Relaxed structures: P2/c MgWO4(010) on Cmce P(010)

2 cells of MgWO4(010) on 3 of P(010), with [100] along [001]; the film is strained by +0.5% and −3.8% in the plane and +1.9% along its normal. The learned potential PET-MAD placed the film on the substrate, for up to three pairs of terminations. DFT then relaxed up to 6 Å on each side of the interface, with the rest of the substrate held and the rest of the film rigid, and the same atoms of each slab alone.

The interface (16 Mg, 64 O, 60 P and 16 W atoms), relaxed in r2SCAN+rVV10:
156
Lattice="0 4.4837 0 -9.8614 0 0 0 0 61.44" pbc="T T F"
P -6.582 0.436 6.784
P -3.295 0.436 6.784
P -0.008 0.436 6.784
P -8.226 1.893 6.791
P -4.939 1.893 6.791
P -1.651 1.893 6.791
P -8.225 2.674 8.881
P -4.938 2.674 8.881
P -1.651 2.674 8.881
P -6.583 4.137 8.876
P -3.296 4.137 8.876
P -0.009 4.137 8.876
P -8.218 0.387 12.096
P -4.931 0.387 12.096
P -1.644 0.387 12.096
P -6.574 1.855 12.096
P -3.287 1.855 12.096
P 0 1.855 12.096
P -6.574 2.629 14.207
P -3.287 2.629 14.207
P 0 2.629 14.207
P -8.218 4.097 14.207
P -4.931 4.097 14.207
P -1.644 4.097 14.207
P -6.574 0.387 17.426
P -3.287 0.387 17.426
P 0 0.387 17.426
P -8.218 1.855 17.426
P -4.931 1.855 17.426
P -1.644 1.855 17.426
P -8.218 2.629 19.537
P -4.931 2.629 19.537
P -1.644 2.629 19.537
P -6.574 4.097 19.537
P -3.287 4.097 19.537
P 0 4.097 19.537
P -8.218 0.387 22.756
P -4.931 0.387 22.756
P -1.644 0.387 22.756
P -6.574 1.855 22.756
P -3.287 1.855 22.756
P 0 1.855 22.756
P -6.574 2.629 24.867
P -3.287 2.629 24.867
P 0 2.629 24.867
P -8.218 4.097 24.867
P -4.931 4.097 24.867
P -1.644 4.097 24.867
P -9.854 0.233 28.037
P -8.214 1.716 28.028
P -3.284 0.248 28.124
P -6.553 0.262 28.051
P -4.91 1.74 28.077
P -1.637 1.711 28.058
P -8.206 2.495 30.142
P -4.946 2.486 30.198
P -1.608 2.458 30.173
P -3.261 3.916 30.236
P -9.845 3.963 30.158
P -6.582 3.976 30.158
O -8.922 1.262 33.029
O -3.977 1.291 33.023
O -5.711 3.464 33.032
O -0.795 3.456 33.026
Mg -7.311 0.129 33.448
Mg -2.392 0.13 33.433
W -9.784 2.358 34.129
W -4.845 2.367 34.138
O -6.37 1.349 34.613
O -1.447 1.344 34.611
O -8.259 3.382 34.603
O -3.327 3.396 34.616
O -8.859 1.365 35.812
O -3.928 1.37 35.817
O -5.781 3.376 35.818
O -0.845 3.37 35.815
W -7.319 2.372 36.255
W -2.385 2.373 36.257
Mg -9.785 0.129 37.131
Mg -4.854 0.13 37.132
O -6.571 1.215 37.389
O -1.639 1.214 37.39
O -8.071 3.526 37.389
O -3.137 3.527 37.391
O -9.051 1.223 38.799
O -4.12 1.223 38.799
O -5.586 3.521 38.799
O -0.655 3.521 38.799
Mg -7.321 0.127 39.047
Mg -2.39 0.127 39.047
W -9.786 2.37 39.954
W -4.856 2.37 39.954
O -6.413 1.364 40.365
O -1.483 1.364 40.365
O -8.227 3.377 40.369
O -3.297 3.377 40.369
O -8.879 1.363 41.588
O -3.949 1.363 41.588
O -5.761 3.376 41.588
O -0.831 3.376 41.588
W -7.321 2.371 42.001
W -2.391 2.371 42.001
Mg -9.786 0.128 42.908
Mg -4.855 0.128 42.908
O -6.587 1.223 43.155
O -1.656 1.223 43.155
O -8.052 3.52 43.157
O -3.121 3.52 43.157
O -9.051 1.223 44.556
O -4.12 1.223 44.556
O -5.586 3.521 44.556
O -0.655 3.521 44.556
Mg -7.321 0.127 44.804
Mg -2.39 0.127 44.804
W -9.786 2.37 45.711
W -4.856 2.37 45.711
O -6.413 1.364 46.122
O -1.483 1.364 46.122
O -8.227 3.377 46.126
O -3.297 3.377 46.126
O -8.879 1.363 47.345
O -3.949 1.363 47.345
O -5.761 3.376 47.345
O -0.831 3.376 47.345
W -7.321 2.371 47.758
W -2.391 2.371 47.758
Mg -9.786 0.128 48.665
Mg -4.855 0.128 48.665
O -6.587 1.223 48.912
O -1.656 1.223 48.912
O -8.052 3.52 48.914
O -3.121 3.52 48.914
O -9.032 1.217 50.306
O -4.101 1.217 50.306
O -5.608 3.528 50.306
O -0.677 3.528 50.306
Mg -7.321 0.128 50.583
Mg -2.39 0.128 50.583
W -9.787 2.371 51.437
W -4.856 2.371 51.437
O -6.382 1.363 51.897
O -1.451 1.363 51.897
O -8.264 3.383 51.901
O -3.334 3.383 51.901
O -8.83 1.356 53.085
O -3.899 1.356 53.085
O -5.816 3.387 53.084
O -0.886 3.387 53.084
W -7.322 2.37 53.601
W -2.391 2.37 53.601
Mg -9.787 0.128 54.2
Mg -4.856 0.128 54.2
O -6.43 1.284 54.692
O -1.499 1.284 54.692
O -8.209 3.459 54.694
O -3.279 3.459 54.694

The strained slab of P2/c MgWO4(010) alone (16 Mg, 64 O and 16 W atoms), relaxed in r2SCAN+rVV10:
96
Lattice="0 4.4837 0 -9.8614 0 0 0 0 35.84" pbc="T T F"
O -8.9 1.274 7.081
O -3.969 1.274 7.081
O -5.731 3.452 7.081
O -0.801 3.452 7.081
Mg -7.315 0.121 7.555
Mg -2.385 0.121 7.555
W -9.781 2.363 8.177
W -4.85 2.363 8.177
O -6.362 1.344 8.683
O -1.431 1.344 8.683
O -8.27 3.382 8.683
O -3.339 3.382 8.683
O -8.85 1.357 9.875
O -3.919 1.357 9.875
O -5.782 3.369 9.874
O -0.852 3.369 9.874
W -7.316 2.363 10.326
W -2.385 2.363 10.326
Mg -9.781 0.121 11.191
Mg -4.851 0.121 11.191
O -6.565 1.208 11.458
O -1.634 1.208 11.458
O -8.067 3.518 11.459
O -3.137 3.518 11.459
O -9.047 1.215 12.863
O -4.117 1.215 12.863
O -5.583 3.513 12.863
O -0.652 3.513 12.863
Mg -7.317 0.119 13.111
Mg -2.386 0.119 13.111
W -9.783 2.362 14.018
W -4.852 2.362 14.018
O -6.41 1.356 14.429
O -1.479 1.356 14.429
O -8.224 3.369 14.433
O -3.293 3.369 14.433
O -8.876 1.355 15.652
O -3.945 1.355 15.652
O -5.758 3.368 15.652
O -0.827 3.368 15.652
W -7.318 2.363 16.065
W -2.387 2.363 16.065
Mg -9.782 0.12 16.972
Mg -4.851 0.12 16.972
O -6.583 1.215 17.219
O -1.652 1.215 17.219
O -8.048 3.512 17.221
O -3.117 3.512 17.221
O -9.047 1.215 18.62
O -4.117 1.215 18.62
O -5.583 3.513 18.62
O -0.652 3.513 18.62
Mg -7.317 0.119 18.867
Mg -2.386 0.119 18.867
W -9.783 2.362 19.774
W -4.852 2.362 19.774
O -6.41 1.356 20.186
O -1.479 1.356 20.186
O -8.224 3.369 20.19
O -3.293 3.369 20.19
O -8.876 1.355 21.409
O -3.945 1.355 21.409
O -5.758 3.368 21.408
O -0.827 3.368 21.408
W -7.318 2.363 21.822
W -2.387 2.363 21.822
Mg -9.782 0.12 22.729
Mg -4.851 0.12 22.729
O -6.583 1.215 22.976
O -1.652 1.215 22.976
O -8.048 3.512 22.978
O -3.117 3.512 22.978
O -9.028 1.209 24.37
O -4.097 1.209 24.37
O -5.604 3.52 24.37
O -0.673 3.52 24.37
Mg -7.317 0.12 24.647
Mg -2.387 0.12 24.647
W -9.783 2.363 25.5
W -4.852 2.363 25.5
O -6.378 1.355 25.961
O -1.447 1.355 25.961
O -8.261 3.375 25.965
O -3.33 3.375 25.965
O -8.826 1.348 27.149
O -3.896 1.348 27.149
O -5.813 3.379 27.148
O -0.882 3.379 27.148
W -7.318 2.362 27.665
W -2.388 2.362 27.665
Mg -9.783 0.12 28.264
Mg -4.852 0.12 28.264
O -6.426 1.276 28.756
O -1.496 1.276 28.756
O -8.206 3.45 28.758
O -3.275 3.45 28.758
